Relaxed point defects in Ti6N (P-31m)

Each is one defect in a periodic cell, named by the atoms that it adds and removes. Nearby atoms may have rearranged, and its site needn't be the most stable one. Unless it was free, the lattice is the bulk crystal's, which may come from another functional.

One Ti vacancy (N8Ti47, net moment 0.5 μB), relaxed in r2SCAN:
55
Lattice="0 0 9.5036 5.1144 8.8584 0 -10.2287 0 0" pbc="T T T"
N -5.196 0 0.024
N -7.654 4.449 0.002
N -2.54 4.41 0.002
Ti -3.484 0 1.223
Ti -0.795 1.406 1.227
Ti -5.958 1.501 1.227
Ti -8.441 2.983 1.214
Ti -3.376 2.966 1.232
Ti -0.857 4.405 1.212
Ti -5.971 4.453 1.212
Ti -3.326 5.875 1.214
Ti 1.738 5.892 1.232
Ti -0.844 7.357 1.227
Ti -5.91 7.452 1.227
Ti -6.782 0 3.541
Ti -1.668 0 3.507
Ti -4.286 1.452 3.528
Ti -6.808 2.998 3.538
Ti -1.7 2.975 3.522
Ti -4.213 4.438 3.513
Ti 0.902 4.421 3.513
Ti -6.814 5.883 3.522
Ti -1.693 5.861 3.538
Ti 0.828 7.406 3.528
Ti -9.38 1.439 3.572
Ti -4.266 7.42 3.572
N -5.111 0 4.752
N -0.022 0 4.75
N -2.555 4.415 4.756
N 2.56 4.444 4.756
Ti -8.558 0 5.978
Ti -3.45 0 5.972
Ti -5.95 1.445 5.984
Ti -0.819 1.449 5.983
Ti -8.507 2.979 5.97
Ti -3.393 2.976 5.989
Ti -5.998 4.433 5.98
Ti -0.883 4.425 5.98
Ti -3.392 5.879 5.97
Ti 1.721 5.882 5.989
Ti -5.934 7.41 5.983
Ti -0.835 7.414 5.984
Ti -1.732 0 8.239
Ti -6.82 0 8.269
Ti -9.387 1.432 8.313
Ti -4.309 1.445 8.292
Ti -6.83 2.99 8.278
Ti -1.72 2.971 8.277
Ti -4.216 4.439 8.283
Ti 0.898 4.419 8.283
Ti -1.715 5.868 8.278
Ti 3.394 5.887 8.277
Ti -4.273 7.426 8.313
Ti 0.806 7.414 8.292
N -0.077 0 9.429

One N vacancy (N7Ti48), relaxed in r2SCAN:
55
Lattice="0 0 9.5036 5.1144 8.8584 0 -10.2287 0 0" pbc="T T T"
N -5.114 0 0
N -2.557 4.429 0
N 2.557 4.429 0
Ti -8.535 0 1.228
Ti -3.42 0 1.206
Ti -5.949 1.444 1.227
Ti -0.847 1.467 1.228
Ti -3.391 2.984 1.227
Ti 1.71 2.961 1.206
Ti -6.003 4.43 1.227
Ti -0.889 4.428 1.227
Ti -3.405 5.897 1.206
Ti 1.724 5.874 1.227
Ti -0.835 7.414 1.227
Ti 4.268 7.392 1.228
Ti -6.789 0 3.531
Ti -1.67 0 3.517
Ti -4.274 1.444 3.52
Ti 0.835 1.446 3.517
Ti -6.841 2.979 3.52
Ti -1.72 2.979 3.531
Ti -4.228 4.435 3.52
Ti 0.886 4.423 3.52
Ti -1.727 5.879 3.52
Ti 3.394 5.879 3.531
Ti -4.279 7.412 3.517
Ti 0.841 7.414 3.52
N -5.114 0 4.752
N 0 0 4.752
N -2.557 4.429 4.752
N 2.557 4.429 4.752
Ti -8.559 0 5.986
Ti -3.44 0 5.973
Ti -5.955 1.444 5.983
Ti -0.835 1.446 5.986
Ti -3.387 2.979 5.983
Ti 1.72 2.979 5.973
Ti -6.001 4.435 5.983
Ti -0.886 4.423 5.983
Ti -3.394 5.879 5.973
Ti 1.727 5.879 5.983
Ti -0.841 7.414 5.983
Ti 4.279 7.412 5.986
Ti -6.809 0 8.297
Ti -1.693 0 8.276
Ti -4.28 1.444 8.276
Ti 0.847 1.467 8.276
Ti -6.838 2.984 8.276
Ti -1.71 2.961 8.297
Ti -4.225 4.43 8.276
Ti 0.889 4.428 8.276
Ti -1.724 5.874 8.276
Ti 3.405 5.897 8.297
Ti -4.268 7.392 8.276
Ti 0.835 7.414 8.276
